Relaxed structures from a DFT study of these cases:
- tetrakis(dimethylamido)hafnium adsorbed on a full inhibitor layer of trimethoxy(phenyl)silane (bound by SiPh(OMe)3 + H* → SiC8H11O2* + CH4O; 2.1 per nm²) on amorphous SiO2 with 4.1 OH per nm²
- the reaction O-H* + Hf(NMe2)4 → O-Hf(NMe2)3* + HNMe2 (Hf(NMe2)4 = tetrakis(dimethylamido)hafnium) at a full inhibitor layer of trimethoxy(phenyl)silane (bound by SiPh(OMe)3 + H* → SiC8H11O2* + CH4O; 2.1 per nm²) on amorphous SiO2 with 4.1 OH per nm²
- the reaction O-[C8H11O2Si]* + Hf(NMe2)4 → O-Hf(NMe2)3* + [C8H11O2Si]NMe2 (Hf(NMe2)4 = tetrakis(dimethylamido)hafnium) at a full inhibitor layer of trimethoxy(phenyl)silane (bound by SiPh(OMe)3 + H* → SiC8H11O2* + CH4O; 2.1 per nm²) on amorphous SiO2 with 4.1 OH per nm²
- tetrakis(dimethylamido)hafnium adsorbed on a full inhibitor layer of trimethoxy(phenyl)silane (bound by SiPh(OMe)3 + H* → SiC8H11O2* + CH4O; 2.1 per nm²), less one molecule per cell, on amorphous SiO2 with 4.1 OH per nm²
- the reaction O-H* + Hf(NMe2)4 → O-Hf(NMe2)3* + HNMe2 (Hf(NMe2)4 = tetrakis(dimethylamido)hafnium) at a full inhibitor layer of trimethoxy(phenyl)silane (bound by SiPh(OMe)3 + H* → SiC8H11O2* + CH4O; 2.1 per nm²), less one molecule per cell, on amorphous SiO2 with 4.1 OH per nm²
- the reaction O-[C8H11O2Si]* + Hf(NMe2)4 → O-Hf(NMe2)3* + [C8H11O2Si]NMe2 (Hf(NMe2)4 = tetrakis(dimethylamido)hafnium) at a full inhibitor layer of trimethoxy(phenyl)silane (bound by SiPh(OMe)3 + H* → SiC8H11O2* + CH4O; 2.1 per nm²), less one molecule per cell, on amorphous SiO2 with 4.1 OH per nm²

They can include metastable forms and reference structures, such as a clean host or a free molecule. Learned potentials proposed many of the starting structures, and made any amorphous part.

A slab (C32H66HfN4O66Si32), relaxed in r2SCAN+rVV10 with the first 34 atoms held:
201
Lattice="12.0481 0 0 -0.1842 12.0409 0 0 0 32.5" pbc="T T F"
H 6.495 8.504 6
H 1.397 2.37 6.221
H 5.891 4.253 6.189
H 11.44 11.547 6.236
O 0.269 11.591 6.618
O 0.771 2.226 6.933
O 8.161 3.645 7.092
H 10.633 4.226 7.212
Si 6.606 3.958 7.436
Si 6.571 8.685 7.449
Si 0.771 0.764 7.654
O 7.192 10.182 7.744
H 2.94 4.14 7.884
Si 9.444 3.98 8.027
O 5.941 2.668 8.148
O 7.549 7.546 8.092
O 5.076 8.57 8.086
O 2.237 0.405 8.21
O 6.488 5.182 8.481
O 9.145 0.083 8.704
O 11.695 0.874 8.784
O 9.067 5.368 8.81
O 3.884 10.753 8.875
O 9.703 2.679 8.951
Si 7.654 6.183 8.968
Si 7.948 10.878 9.001
Si 3.326 0.06 9.347
Si 10.2 1.178 9.301
Si 4.285 9.267 9.312
O 8.806 9.659 9.647
O 2.968 8.441 9.835
O 6.863 11.426 10.101
O 5.329 9.28 10.562
O 2.308 11.819 10.685
Si 3.022 4.287 9.33
O 3.03 5.882 9.477
O 4.481 1.158 9.663
Si 5.379 2.507 9.679
O 4.386 3.732 10.001
O 1.794 3.578 10.124
O 7.292 6.467 10.514
Si 2.847 7.024 10.574
O 6.548 2.614 10.827
O 10.329 1.072 10.904
Si 9.183 9.46 11.215
O 1.392 6.797 11.254
O 10.665 10.003 11.455
O 11.732 3.225 11.567
Si 1.301 3.301 11.644
O 4.123 7.045 11.59
O 8.992 7.951 11.743
Si 7.09 11.479 11.708
O 9.067 3.125 11.913
Si 4.955 8.416 11.922
Si 10.488 2.281 11.97
Si 7.626 7.094 11.96
Si 2 0.294 12.131
O 7.97 0.835 12.058
Si 7.59 2.396 12.066
O 8.145 10.328 12.107
O 1.987 1.929 12.202
O 0.297 11.852 12.304
O 6.397 8.008 12.516
O 1.695 4.579 12.589
Si 1.149 6.114 12.711
Si 11.437 10.602 12.741
O 5.841 11.344 12.722
O 3.974 9.297 12.839
O 7.843 5.951 13.057
H 4.619 5.214 13.193
O 0.347 9.383 13.191
O 11.678 6.108 13.289
O 2.719 11.631 13.275
O 10.814 1.744 13.452
O 7.08 2.74 13.561
H 9.217 3.953 13.558
O 1.919 7.151 13.704
O 10.36 11.18 13.825
Si 3.36 10.296 13.954
H 7.806 10.074 14.172
C 4.521 5.002 14.258
Si 1.152 8.487 14.274
Si 5.959 11.3 14.378
Si 10.315 0.619 14.517
H 5.176 4.163 14.511
O 9.249 4.31 14.458
H 3.49 4.74 14.486
Si 8.503 5.741 14.525
H 2.391 2.885 14.636
H 0.633 3.129 14.685
O 8.792 1.03 14.825
Si 11.223 6.562 14.809
O 9.641 6.884 14.783
O 2.3 9.454 14.846
O 7.149 10.311 14.837
O 4.545 10.75 14.938
O 6.271 0.738 14.982
Si 7.411 1.917 14.981
O 4.862 6.181 14.994
O 0.003 7.901 15.248
C 1.528 2.967 15.294
O 7.437 5.867 15.716
H 1.406 2.035 15.845
O 11.19 0.621 15.872
O 11.546 5.441 15.891
H 10.23 2.968 16.021
H 4.256 2.569 16.089
H 9.704 8.883 16.098
H 3.687 0.887 16.18
O 1.753 4.064 16.191
Si 5.922 6.151 16.214
O 7.29 2.763 16.302
H 9.087 10.502 16.453
O 1.241 11.574 16.535
C 3.995 1.757 16.767
C 9.779 9.724 16.785
O 11.124 10.164 16.817
H 3.049 10.696 16.944
H 5.846 1.094 17.007
Si 0.433 4.651 16.959
Si 11.715 11.667 16.958
H 8.306 0.591 17.086
C 10.281 3.146 17.089
O 5.572 4.863 17.24
H 3.586 5.523 17.154
C 5.768 7.677 17.232
H 9.646 3.999 17.327
H 3.604 7.728 17.286
H 3.146 2.073 17.373
H 7.888 7.921 17.428
H 1.65 9.696 17.351
C 2.044 10.715 17.352
O 11.633 3.382 17.489
H 0.199 7.617 17.527
N 5.14 1.464 17.638
H 9.919 2.277 17.633
C 4.524 8.086 17.738
C 4.252 5 17.838
C 6.919 8.215 17.814
H 9.473 9.397 17.782
H 3.849 4.009 17.995
C 8.21 0.29 18.127
H 4.648 11.448 18.06
H 7.32 11.485 18.171
Hf 6.825 3.092 18.382
C 0.905 5.753 18.366
C 0.631 7.127 18.392
H 2.077 11.086 18.38
H 9.001 11.938 18.442
H 1.048 1.876 18.531
C 4.838 0.368 18.574
C 11.883 0.115 18.754
H 4.328 5.528 18.788
C 4.445 8.913 18.85
C 6.845 9.049 18.921
H 3.859 0.523 19.025
N 7.804 1.392 18.963
H 8.636 6.412 18.991
H 6.913 6.004 19.124
C 0.596 1.19 19.235
N 8.217 4.354 19.241
H 3.475 9.182 19.251
H 5.588 0.351 19.361
H 3.707 2.579 19.369
H 7.751 9.426 19.382
H 10.597 10.407 19.366
H 1.64 4.102 19.537
C 1.442 5.168 19.52
C 7.91 5.744 19.483
C 0.895 7.885 19.528
H 0.668 8.946 19.531
C 5.607 9.368 19.463
H 10.286 4.673 19.566
H 9.748 2.994 19.733
C 11.158 11.273 19.699
C 9.46 4.029 19.907
N 5.57 3.311 20.064
C 4.201 2.907 20.282
H 5.546 9.988 20.35
C 7.96 1.035 20.36
H 7.357 0.148 20.628
H 9.005 0.787 20.59
C 0.776 1.393 20.597
H 7.938 5.992 20.558
H 3.605 3.737 20.696
C 1.716 5.924 20.652
C 1.439 7.286 20.657
H 1.365 2.234 20.947
H 7.654 1.851 21.012
H 4.126 2.079 21.008
H 9.376 4.185 20.997
C 11.34 11.467 21.063
C 6.034 3.853 21.332
H 7.09 4.102 21.301
C 0.213 0.514 21.515
H 2.136 5.45 21.532
H 1.643 7.879 21.542
H 5.473 4.76 21.615
H 10.907 10.769 21.77
H 5.882 3.128 22.15
H 0.357 0.671 22.578

A slab (C30H59HfN3O66Si32), relaxed in r2SCAN+rVV10 with the first 34 atoms held:
191
Lattice="12.0481 0 0 -0.1842 12.0409 0 0 0 32.5" pbc="T T F"
H 6.495 8.504 6
H 1.397 2.37 6.221
H 5.891 4.253 6.189
H 11.44 11.547 6.236
O 0.269 11.591 6.618
O 0.771 2.226 6.933
O 8.161 3.645 7.092
H 10.633 4.226 7.212
Si 6.606 3.958 7.436
Si 6.571 8.685 7.449
Si 0.771 0.764 7.654
O 7.192 10.182 7.744
H 2.94 4.14 7.884
Si 9.444 3.98 8.027
O 5.941 2.668 8.148
O 7.549 7.546 8.092
O 5.076 8.57 8.086
O 2.237 0.405 8.21
O 6.488 5.182 8.481
O 9.145 0.083 8.704
O 11.695 0.874 8.784
O 9.067 5.368 8.81
O 3.884 10.753 8.875
O 9.703 2.679 8.951
Si 7.654 6.183 8.968
Si 7.948 10.878 9.001
Si 3.326 0.06 9.347
Si 10.2 1.178 9.301
Si 4.285 9.267 9.312
O 8.806 9.659 9.647
O 2.968 8.441 9.835
O 6.863 11.426 10.101
O 5.329 9.28 10.562
O 2.308 11.819 10.685
Si 3.017 4.29 9.332
O 3 5.882 9.487
O 4.475 1.163 9.663
Si 5.372 2.512 9.671
O 4.388 3.743 9.997
O 1.803 3.568 10.135
O 7.319 6.456 10.523
Si 2.841 7.029 10.583
O 6.551 2.621 10.803
O 10.332 1.065 10.902
Si 9.198 9.476 11.213
O 1.387 6.815 11.28
O 10.675 10.03 11.465
O 11.737 3.224 11.555
O 4.128 7.042 11.582
Si 1.305 3.3 11.655
O 9.024 7.964 11.738
Si 7.09 11.475 11.707
Si 10.486 2.29 11.949
O 9.068 3.133 11.872
Si 4.97 8.405 11.925
Si 7.595 2.403 12.031
Si 7.668 7.095 11.961
Si 2.013 0.294 12.139
O 7.96 0.839 12.051
O 8.159 10.339 12.107
O 1.993 1.933 12.225
O 0.31 11.857 12.333
O 6.421 7.991 12.5
O 1.675 4.588 12.6
Si 1.136 6.128 12.734
O 5.843 11.319 12.718
Si 11.432 10.62 12.766
O 3.98 9.271 12.851
H 5.376 5.155 12.967
O 7.951 5.964 13.059
O 0.309 9.386 13.243
O 11.679 6.109 13.349
O 2.74 11.618 13.267
O 10.781 1.772 13.439
O 7.083 2.765 13.518
H 9.287 3.882 13.567
H 3.717 5.147 13.586
O 1.909 7.166 13.73
O 10.35 11.214 13.839
C 4.765 5.145 13.869
Si 3.369 10.283 13.958
H 7.881 10.194 14.243
Si 1.14 8.501 14.316
H 4.983 4.231 14.43
Si 5.952 11.3 14.377
Si 10.284 0.659 14.51
O 9.344 4.257 14.458
Si 8.57 5.676 14.53
O 5.026 6.32 14.649
O 8.753 1.03 14.822
O 6.215 0.761 14.925
Si 7.37 1.903 14.916
H 0.515 3.252 14.854
Si 11.279 6.533 14.896
O 9.686 6.797 14.929
O 2.294 9.474 14.869
O 7.159 10.345 14.863
O 4.556 10.721 14.942
H 2.234 3.646 15.103
O 0.022 7.898 15.313
H 1.63 2.015 15.477
C 1.385 3.077 15.492
O 7.44 5.71 15.668
H 9.655 9.26 15.749
O 11.144 0.734 15.87
O 11.743 5.425 15.943
Si 5.915 6.153 15.998
O 7.252 2.808 16.199
H 4.2 2.462 16.284
H 3.298 5.366 16.344
H 10.288 3.03 16.501
O 1.233 11.807 16.551
C 9.919 9.674 16.722
O 11.225 10.224 16.663
O 1.114 3.45 16.841
O 5.267 4.862 16.839
H 4.283 0.798 16.85
H 3.799 8.109 16.917
H 3.09 11.016 16.908
Si 11.694 11.755 16.921
H 9.162 10.41 17.008
C 3.998 1.816 17.145
C 5.904 7.639 17.076
H 9.115 4.145 17.191
C 3.888 5.099 17.226
H 2.916 1.825 17.322
Si 0.183 4.701 17.316
C 9.927 3.456 17.438
C 4.731 8.319 17.432
C 2.108 11.03 17.371
H 8.006 7.441 17.49
H 9.911 8.859 17.452
H 1.751 9.999 17.454
H 7.145 0.31 17.563
H 3.511 4.185 17.668
H 0.323 7.684 17.716
C 7.09 7.961 17.749
H 8.883 0.492 17.871
H 3.842 5.907 17.954
H 9.552 2.657 18.073
Hf 6.535 3.161 18.063
O 10.943 4.167 18.14
C 7.887 0.5 18.347
N 4.723 2.273 18.316
H 2.188 11.472 18.37
C 1.033 5.808 18.525
C 0.87 7.2 18.519
C 4.743 9.258 18.456
H 0.575 2.061 18.564
C 11.66 0.144 18.709
H 3.825 9.751 18.749
C 7.103 8.913 18.758
N 7.623 1.742 19.042
H 7.672 11.687 19.035
C 5.925 9.551 19.123
C 0.141 1.329 19.235
H 10.558 10.303 19.233
H 8.03 9.147 19.271
H 4.62 0.438 19.377
N 6.885 4.659 19.421
H 8.988 4.834 19.402
C 4.375 1.508 19.491
C 1.404 7.983 19.538
H 1.255 9.057 19.527
H 1.894 4.154 19.612
C 1.744 5.23 19.586
C 10.951 11.244 19.605
H 3.296 1.574 19.705
H 8.124 6.347 19.731
H 4.819 4.689 19.83
C 8.112 5.259 19.894
H 5.588 6.283 19.88
H 5.925 10.281 19.924
H 9.435 1.792 20.147
C 5.737 5.215 20.11
C 8.344 1.808 20.292
H 4.917 1.875 20.367
C 0.124 1.576 20.602
C 2.285 6.011 20.598
C 2.116 7.391 20.574
H 8.087 2.72 20.831
H 8.102 0.947 20.935
H 0.521 2.508 20.988
H 8.238 5.103 20.978
C 10.939 11.483 20.974
H 5.846 5.129 21.204
H 2.842 5.546 21.403
H 2.538 8.003 21.363
C 11.64 0.632 21.474
H 10.527 10.743 21.65
H 11.627 0.823 22.54

A slab (C32H66HfN4O66Si32), relaxed in r2SCAN+rVV10 with the first 34 atoms held:
201
Lattice="12.0481 0 0 -0.1842 12.0409 0 0 0 32.5" pbc="T T F"
H 6.495 8.504 6
H 1.397 2.37 6.221
H 5.891 4.253 6.189
H 11.44 11.547 6.236
O 0.269 11.591 6.618
O 0.771 2.226 6.933
O 8.161 3.645 7.092
H 10.633 4.226 7.212
Si 6.606 3.958 7.436
Si 6.571 8.685 7.449
Si 0.771 0.764 7.654
O 7.192 10.182 7.744
H 2.94 4.14 7.884
Si 9.444 3.98 8.027
O 5.941 2.668 8.148
O 7.549 7.546 8.092
O 5.076 8.57 8.086
O 2.237 0.405 8.21
O 6.488 5.182 8.481
O 9.145 0.083 8.704
O 11.695 0.874 8.784
O 9.067 5.368 8.81
O 3.884 10.753 8.875
O 9.703 2.679 8.951
Si 7.654 6.183 8.968
Si 7.948 10.878 9.001
Si 3.326 0.06 9.347
Si 10.2 1.178 9.301
Si 4.285 9.267 9.312
O 8.806 9.659 9.647
O 2.968 8.441 9.835
O 6.863 11.426 10.101
O 5.329 9.28 10.562
O 2.308 11.819 10.685
Si 3.005 4.286 9.33
O 2.981 5.882 9.457
O 4.472 1.165 9.66
Si 5.367 2.516 9.669
O 4.379 3.746 9.991
O 1.796 3.574 10.148
O 7.308 6.449 10.52
Si 2.831 7.017 10.564
O 6.542 2.624 10.797
O 10.324 1.087 10.91
Si 9.159 9.488 11.237
O 1.382 6.8 11.267
O 11.738 3.217 11.587
O 4.129 7.007 11.555
O 10.595 10.095 11.587
Si 1.302 3.296 11.669
O 8.983 7.969 11.748
Si 7.06 11.505 11.697
O 9.05 3.151 11.828
Si 4.961 8.377 11.898
Si 10.453 2.313 11.979
Si 7.598 2.44 12.024
Si 7.647 7.065 11.964
Si 2 0.295 12.128
O 7.925 0.857 12.084
O 8.092 10.338 12.116
O 2.014 1.933 12.232
O 0.287 11.901 12.334
O 6.39 7.952 12.516
O 1.683 4.585 12.619
O 5.764 11.339 12.642
Si 1.117 6.118 12.723
O 3.956 9.21 12.838
Si 11.405 10.697 12.854
O 7.902 5.919 13.065
O 2.724 11.561 13.223
O 11.653 6.122 13.314
O 0.315 9.452 13.26
O 10.734 1.814 13.479
O 7.05 2.799 13.505
H 4.273 5.774 13.749
O 1.886 7.167 13.713
Si 3.35 10.238 13.926
O 10.46 11.316 14.04
H 7.818 10.179 14.07
Si 1.119 8.497 14.294
Si 5.909 11.303 14.288
H 5.354 4.659 14.613
Si 8.336 6 14.626
Si 10.324 0.794 14.692
H -0.035 3.509 14.671
C 4.449 5.271 14.699
O 9.606 7.008 14.737
O 7.139 10.36 14.73
Si 11.168 6.589 14.83
O 6.17 0.746 14.862
O 8.728 1.087 14.868
Si 7.314 1.891 14.856
H 3.61 4.606 14.914
O 2.288 9.448 14.873
O 4.551 10.681 14.892
O 8.732 4.515 15.128
H 2.788 1.108 15.195
H 1.273 2.434 15.199
H 1.502 4.191 15.246
H 1.304 0.137 15.335
O -0.031 7.92 15.268
C 0.784 3.382 15.371
O 7.154 6.643 15.523
H 9.638 9.477 15.62
O 4.549 6.247 15.743
C 2.208 0.45 15.859
O 11.386 5.447 15.889
H 9.241 4.466 15.969
H 2.652 11.612 16.039
O 11.093 1.021 16.073
H 11.777 10.373 16.087
O 6.993 2.672 16.218
H 7.183 3.611 16.327
H 5.887 9.298 16.291
H 1.844 6.008 16.43
H 8.18 8.861 16.418
Si 5.939 6.396 16.572
C 9.16 9.297 16.581
O 0.296 3.386 16.724
H 3.499 2.458 17.027
H 8.777 1.041 17.127
N 1.898 1.098 17.106
H 3.304 7.825 17.054
C 0.096 10.227 17.103
H 1.171 10.367 17.139
H 9.777 8.597 17.154
O 6.303 4.998 17.347
C 1.621 6.549 17.344
C 5.785 9.1 17.347
O 8.996 10.545 17.267
Si 11.571 4.725 17.446
H 8.848 6.361 17.448
H -0.141 9.223 17.45
O 9.901 4.571 17.647
H 3.922 0.868 17.667
C 3.128 1.631 17.653
C 2.476 7.58 17.701
C 5.802 7.776 17.798
H 5.651 11.18 17.848
Hf 0.069 1.454 17.904
H 5.377 3.245 17.852
O 11.533 11.203 17.962
H 4.365 4.696 18.08
C 0.487 6.217 18.103
C 8.686 1.257 18.182
C 5.378 4.287 18.167
C 9.178 5.659 18.22
C 5.654 10.164 18.23
H 8.722 2.341 18.317
H 7.714 0.892 18.533
Si 9.967 11.008 18.471
H 2.99 1.994 18.671
H 1.92 3.912 18.706
H 8.295 5.265 18.723
H 1.954 11.43 18.742
N 9.798 0.627 18.926
H 9.777 6.217 18.939
C 2.25 8.296 18.868
N 11.897 3.578 19.023
H 8.17 8.748 19.077
H 5.697 4.345 19.211
C 5.675 7.55 19.175
H 2.919 9.099 19.151
C 0.27 6.976 19.261
C 1.215 3.858 19.537
H 5.675 6.537 19.562
C 1.149 7.984 19.649
C 5.529 9.919 19.593
N 0.926 0.787 19.774
H 9.932 3.643 19.786
C 1.732 11.763 19.752
H 11.46 6.798 19.9
C 8.883 8.813 19.892
C 9.877 9.797 19.873
H 1.245 4.822 20.05
C 10.946 3.864 20.106
C 5.539 8.609 20.063
H 2.866 0.058 20.206
H 1.549 3.086 20.222
H 5.423 10.744 20.289
H 1.415 10.883 20.333
C 9.541 0.786 20.373
H 10.99 4.92 20.395
H 9.375 1.838 20.596
H 0.955 8.535 20.559
H 8.647 0.229 20.677
H 8.014 7.157 20.942
C 8.789 7.914 20.95
H 10.385 0.435 20.959
H 11.165 3.295 21.008
C 10.765 9.857 20.953
H 11.55 10.605 20.952
H 5.439 8.415 21.125
C 0.782 1.144 21.165
H 0.008 1.883 21.335
H 1.721 1.543 21.595
H 0.532 0.27 21.795
C 9.682 7.99 22.011
C 10.669 8.971 22.016
H 9.608 7.29 22.835
H 11.369 9.036 22.842

A slab (C22H49HfN3O64Si31), relaxed in r2SCAN+rVV10 with the first 34 atoms held:
170
Lattice="12.0481 0 0 -0.1842 12.0409 0 0 0 32.5" pbc="T T F"
H 6.495 8.504 6
H 1.397 2.37 6.221
H 5.891 4.253 6.189
H 11.44 11.547 6.236
O 0.269 11.591 6.618
O 0.771 2.226 6.933
O 8.161 3.645 7.092
H 10.633 4.226 7.212
Si 6.606 3.958 7.436
Si 6.571 8.685 7.449
Si 0.771 0.764 7.654
O 7.192 10.182 7.744
H 2.94 4.14 7.884
Si 9.444 3.98 8.027
O 5.941 2.668 8.148
O 7.549 7.546 8.092
O 5.076 8.57 8.086
O 2.237 0.405 8.21
O 6.488 5.182 8.481
O 9.145 0.083 8.704
O 11.695 0.874 8.784
O 9.067 5.368 8.81
O 3.884 10.753 8.875
O 9.703 2.679 8.951
Si 7.654 6.183 8.968
Si 7.948 10.878 9.001
Si 3.326 0.06 9.347
Si 10.2 1.178 9.301
Si 4.285 9.267 9.312
O 8.806 9.659 9.647
O 2.968 8.441 9.835
O 6.863 11.426 10.101
O 5.329 9.28 10.562
O 2.308 11.819 10.685
Si 3.002 4.293 9.328
O 2.966 5.884 9.491
O 4.466 1.168 9.659
Si 5.36 2.519 9.668
O 4.375 3.752 9.988
O 1.79 3.56 10.12
O 7.315 6.447 10.523
Si 2.82 7.032 10.586
O 6.513 2.623 10.816
O 10.337 1.097 10.899
Si 9.179 9.479 11.224
O 1.37 6.834 11.293
O 11.711 3.282 11.535
O 10.654 10.025 11.508
Si 1.276 3.315 11.637
O 4.11 7.036 11.585
O 9.002 7.966 11.741
Si 7.093 11.499 11.705
O 9.024 3.178 11.767
Si 10.435 2.364 11.916
Si 4.974 8.389 11.916
Si 7.596 2.436 12.015
Si 7.677 7.058 11.969
Si 1.987 0.299 12.123
O 7.957 0.863 12.05
O 8.141 10.349 12.11
O 1.949 1.937 12.216
O 0.3 11.836 12.328
O 6.4 7.92 12.521
O 1.681 4.598 12.583
Si 1.127 6.135 12.746
O 5.834 11.354 12.71
Si 11.422 10.613 12.801
O 4.001 9.264 12.863
O 8.016 5.911 13.041
O 0.292 9.374 13.289
O 2.718 11.623 13.259
O 10.735 1.816 13.387
O 11.69 6.116 13.393
O 7.092 2.764 13.521
H 3.831 5.399 13.494
H 5.573 5.104 13.591
O 1.919 7.169 13.738
Si 3.356 10.286 13.939
O 10.397 11.24 13.906
C 4.641 5.13 14.16
Si 1.139 8.483 14.348
H 7.945 10.321 14.431
Si 5.937 11.327 14.362
Si 10.35 0.72 14.512
H 0.354 3.309 14.583
H 4.457 4.13 14.571
Si 8.555 5.711 14.556
O 9.237 4.246 14.657
O 8.783 0.98 14.835
O 6.219 0.783 14.931
Si 7.424 1.869 14.871
O 9.686 6.826 14.929
O 2.292 9.486 14.874
O 7.092 10.327 14.878
O 4.531 10.766 14.922
Si 11.28 6.515 14.955
H 1.776 2.394 15.148
H 1.79 4.172 15.192
O 4.697 6.112 15.204
C 1.168 3.286 15.305
O 0.048 7.879 15.377
H 9.566 4.009 15.542
O 7.329 5.897 15.584
O 11.278 0.94 15.788
H 2.182 0.246 15.851
O 11.668 5.348 15.955
H 5.147 8.808 16.04
O 7.438 2.709 16.235
Si 5.889 5.993 16.299
H 6.737 3.351 16.471
O 0.65 3.229 16.643
C 2.591 0.017 16.839
H 3.537 0.569 16.947
H 3.758 3.974 16.917
H 2.639 10.988 16.859
O 5.755 4.543 17.095
H 2.125 6.097 17.112
C 5.367 8.638 17.084
O 10.173 3.976 17.444
Si 11.78 4.457 17.413
C 5.756 7.366 17.513
Hf 11.953 1.311 17.619
H 9.214 5.826 17.6
H 4.961 10.672 17.625
C 4.524 4.128 17.684
H 8.195 4.374 17.746
N 1.646 0.365 17.879
H 9.155 1.591 17.862
C 9.157 4.808 18.001
C 1.615 6.477 17.995
C 5.256 9.692 17.982
H 8.442 11.954 18.004
H 4.703 3.185 18.201
H 4.162 4.872 18.399
C 0.39 5.919 18.392
H 3.154 7.923 18.374
C 9.217 0.699 18.498
H 2.164 3.23 18.649
N 10.593 0.28 18.7
C 2.2 7.523 18.696
N 0.068 3.151 18.931
C 6.038 7.175 18.872
H 9.244 4.858 19.09
H 9.886 10.32 19.094
H 6.348 6.197 19.229
H 2.104 10.923 19.229
C 1.937 12.008 19.187
C 5.518 9.48 19.331
H 3.07 0.465 19.439
H 8.721 0.944 19.451
C 1.438 3.278 19.461
C 11.797 6.5 19.493
C 10.497 11.132 19.515
H 11.524 10.768 19.567
H 10.172 3.049 19.746
H 10.827 6.14 19.816
C 1.555 8.063 19.803
C 5.914 8.223 19.776
H 1.396 0.221 19.967
H 1.565 4.232 19.987
H 5.416 10.296 20.038
C 11.199 3.183 20.076
H 1.66 2.475 20.171
C 0.318 7.564 20.185
H 2.015 8.872 20.358
H 10.141 11.31 20.542
H 11.286 4.127 20.628
H 11.433 2.371 20.774
H 6.121 8.063 20.828
H 11.838 8.003 21.024

A molecule (C10H17NO2Si), relaxed in r2SCAN+rVV10:
31
C10H17NO2Si
Si -0.002 0.398 -0.55
C -0.664 -1.563 1.361
C -0.428 -2.608 2.246
C 0.87 -3.066 2.445
C 1.925 -2.477 1.758
C 1.684 -1.434 0.873
C 0.385 -0.958 0.657
H -1.68 -1.206 1.217
H -1.252 -3.062 2.783
H 1.058 -3.879 3.136
H 2.937 -2.831 1.915
H 2.511 -0.973 0.344
C -0.105 -1.189 -2.688
O -0.715 -0.167 -1.914
H -0.084 -2.136 -2.14
H -0.691 -1.321 -3.597
H 0.92 -0.923 -2.964
C 1.61 2.154 -1.75
O 1.473 1.039 -0.883
H 0.962 2.979 -1.438
H 2.647 2.486 -1.718
H 1.357 1.886 -2.781
C -2.381 1.897 -0.531
N -1.107 1.539 0.053
C -0.823 2.219 1.3
H -2.539 1.345 -1.455
H -3.209 1.671 0.155
H -2.425 2.971 -0.756
H -0.796 3.308 1.164
H 0.146 1.907 1.695
H -1.582 1.996 2.061
